Relaxed structures from a DFT study of these cases:
- butyl(dimethylamino)dimethylsilane adsorbed on amorphous Si3N4 with 4.3 NH2 and 4.3 NH per nm²
- the reaction N-H* + SiMe2(nBu)(NMe2) → N-SiMe2(nBu)* + HNMe2 (SiMe2(nBu)(NMe2) = butyl(dimethylamino)dimethylsilane) on amorphous Si3N4 with 4.3 NH2 and 4.3 NH per nm²

They can include metastable forms and reference structures, such as a clean host or a free molecule. Learned potentials proposed many of the starting structures, and made any amorphous part.

A slab (C8H77N93Si63), relaxed in r2SCAN+rVV10 with the first 78 atoms held:
241
Lattice="14.8504 0 0 -0.2059 15.6823 0 0 0 32.5" pbc="T T F"
H 13.02 4.703 6
H 5.492 12.544 6
H 11.577 2.737 6.169
H 2.224 5.796 6.18
H 4.048 10.578 6.169
H 9.546 13.637 6.18
H 4.895 0.087 6.398
H 6.408 2.757 6.418
H 12.217 7.928 6.398
H 13.73 10.598 6.418
H 0.223 4.558 6.589
H 7.545 12.399 6.589
H 4.157 3.87 6.727
H 11.479 11.711 6.727
H 0.017 7.137 6.786
H 7.34 14.978 6.786
Si 12.192 3.86 6.898
Si 4.664 11.701 6.898
H 9.923 7.277 7.009
H 2.395 15.118 7.009
H 13.265 0.943 7.179
H 5.736 8.784 7.179
N 12.342 7.451 7.282
N 4.814 15.292 7.282
H 1.965 1.413 7.474
N 8.97 2.868 7.483
N 0.587 4.529 7.536
Si 2.178 5.07 7.478
H 9.287 9.254 7.474
N 1.441 10.709 7.483
N 7.909 12.37 7.536
Si 9.501 12.911 7.478
N 3.631 4.099 7.553
H 8.647 6.42 7.608
H 5.314 6.986 7.606
N 10.953 11.94 7.553
H 1.118 14.262 7.608
H 12.636 14.827 7.606
Si 7.124 2.7 7.714
N 10.98 4.927 7.706
Si 14.446 10.541 7.714
N 3.452 12.768 7.706
N 5.484 6.014 7.828
N 12.807 13.855 7.828
Si 10.975 6.671 7.867
Si 13.918 7.426 7.882
Si 3.447 14.512 7.867
Si 6.389 15.267 7.882
N 8.33 5.551 8.019
N 0.802 13.392 8.019
N 13.073 3.293 8.275
N 5.545 11.134 8.275
N 2.119 1.667 8.433
Si 9.514 4.366 8.401
N 9.441 9.508 8.433
Si 1.986 12.207 8.401
N 6.909 1.189 8.522
Si 13.011 1.568 8.501
N 14.232 9.03 8.522
Si 5.483 9.409 8.501
Si 4.238 5.205 8.707
Si 11.56 13.046 8.707
Si 14.318 4.451 8.774
Si 6.811 5.541 8.783
N 2.79 6.118 8.839
Si 6.79 12.292 8.774
Si 14.133 13.382 8.783
N 10.112 13.959 8.839
Si 9.845 1.893 8.914
N 6.641 3.792 8.904
Si 2.317 9.735 8.914
N 13.963 11.633 8.904
N 11.346 1.037 8.985
N 3.818 8.878 8.985
N 14.023 6.166 9.137
N 6.495 14.007 9.137
N 10.729 7.092 9.543
N 3.201 14.934 9.543
Si 3.136 1.025 9.629
N 14.385 1.164 9.563
Si 0.96 2.189 9.617
Si 10.461 8.867 9.634
N 6.859 9.009 9.56
Si 8.282 10.035 9.612
N 9.861 3.392 9.788
Si 2.902 7.545 9.838
N 2.337 11.232 9.787
Si 10.225 15.387 9.837
N 9.027 0.709 9.892
N 1.5 8.548 9.885
N 4.62 1.683 10.002
Si 5.542 3.094 10.04
N 0.449 3.789 9.995
N 11.936 9.537 10.03
Si 12.872 10.936 10.038
N 7.768 11.632 9.995
Si 7.38 1.084 10.217
Si 14.706 8.927 10.215
N 4.68 4.535 10.343
N 6.423 6.387 10.316
N 11.997 12.37 10.341
N 13.737 14.22 10.321
N 2.143 1.858 10.811
Si 13.802 6.345 10.822
N 9.461 9.706 10.807
Si 6.257 14.184 10.82
Si 14.507 0.026 10.903
Si 6.987 7.874 10.897
N 6.791 2.484 11.094
Si 11.031 6.267 11.107
N 14.121 10.327 11.08
Si 3.478 14.094 11.103
N 13.684 7.953 11.246
N 6.352 0.112 11.256
N 12.513 5.328 11.273
N 4.969 13.164 11.268
Si 10.187 3.422 11.45
Si 5.724 5.369 11.51
N 3.517 7.367 11.458
Si 2.648 11.249 11.452
Si 13.036 13.2 11.514
N 10.84 15.212 11.457
Si 4.917 1.007 11.617
Si 0.707 4.339 11.618
N 0.4 5.976 11.591
N 8.43 7.314 11.618
Si 12.27 8.866 11.638
Si 8.021 12.183 11.616
N 7.704 13.817 11.59
N 0.887 15.137 11.626
N 11.712 2.667 11.83
N 9.959 5.101 11.76
N 4.18 10.503 11.841
N 2.411 12.926 11.767
N 3.537 15.506 12.144
N 2.309 4.323 12.239
N 11.085 7.681 12.153
Si 10.012 10.51 12.247
N 9.625 12.174 12.23
N 13.683 0.745 12.27
Si 11.934 0.951 12.276
Si 2.686 2.655 12.266
N 6.163 8.588 12.266
Si 4.409 8.785 12.275
Si 12.741 3.985 12.399
N 7.168 4.755 12.374
Si 8.522 5.787 12.426
Si 5.206 11.825 12.399
N 14.466 12.569 12.39
Si 0.972 13.608 12.439
N 9.087 2.659 12.517
Si 7.449 3.071 12.539
Si 3.105 5.916 12.542
H 0.517 6.466 12.47
N 1.553 10.459 12.502
Si 10.42 13.768 12.534
H 7.827 14.314 12.463
N 4.335 2.327 12.589
N 14.403 3.463 12.577
N 11.672 10.204 12.606
Si -0.088 10.876 12.555
N 6.872 11.305 12.58
Si 2.133 0.106 12.848
Si 9.47 7.961 12.84
N 4.757 5.658 12.896
N 12.066 13.503 12.903
Si 14.689 1.881 13.228
H 9.503 2.065 13.226
Si 7.169 9.724 13.222
H 1.99 9.905 13.232
N 1.614 1.695 13.321
N 8.952 9.549 13.318
H 4.8 2.604 13.447
H 11.922 10.21 13.587
H 5.089 5.184 13.723
H 12.354 12.922 13.681
N 11.307 0.935 13.899
N 2.166 6.452 13.866
N 8.998 6.645 13.881
N 3.797 8.76 13.905
N 9.476 14.308 13.858
N 1.456 14.473 13.887
N 6.745 2.504 14.027
N 12.32 4.571 13.962
N 14.158 10.184 14.003
N 4.797 12.431 13.958
H 11.401 4.974 14.079
H 3.887 12.855 14.07
H 9.424 15.274 14.138
H 6.813 1.511 14.214
H 2.132 7.411 14.171
H 8.804 13.698 14.294
H 11.528 0.097 14.427
H 11.703 1.715 14.416
H 1.55 5.822 14.351
H 4.019 7.914 14.418
H 4.204 9.531 14.426
H -0.104 9.523 14.487
H 9.568 6.265 14.622
H 1.999 14.092 14.648
H 12.57 3.984 14.747
H 13.601 10.725 14.658
N 14.034 1.832 14.829
H 7.067 3.005 14.845
N 6.527 9.656 14.831
H 5.026 11.845 14.75
H 13.839 0.897 15.167
H 6.383 8.71 15.163
H 10.397 10.962 15.31
H 12.896 14.385 15.303
H 2.455 11.24 15.405
H 0.247 12.466 15.411
H 14.636 2.287 15.506
H 7.125 10.127 15.501
H 10.758 12.686 15.461
H 12.016 9.308 15.99
C 10.853 11.721 15.957
N 12.255 11.394 16.208
C 12.726 14.296 16.38
C 2.471 11.281 16.502
C 0.204 12.422 16.506
H 11.68 14.528 16.59
C 12.36 10.036 16.735
H 4.352 10.193 16.671
H 0.586 10.294 16.693
H 2.916 9.176 16.77
H 2.918 12.247 16.767
H 0.681 13.355 16.843
H 10.257 11.752 16.886
H 13.343 15.048 16.88
H 13.395 9.793 16.982
C 1.033 11.242 17.01
Si 13.255 12.61 16.99
C 3.329 10.149 17.051
H 11.755 9.895 17.644
H 3.375 10.188 18.142
H 1.037 11.223 18.107
C 13.067 12.51 18.852
H 13.389 11.54 19.239
H 12.028 12.658 19.157
H 13.669 13.276 19.347
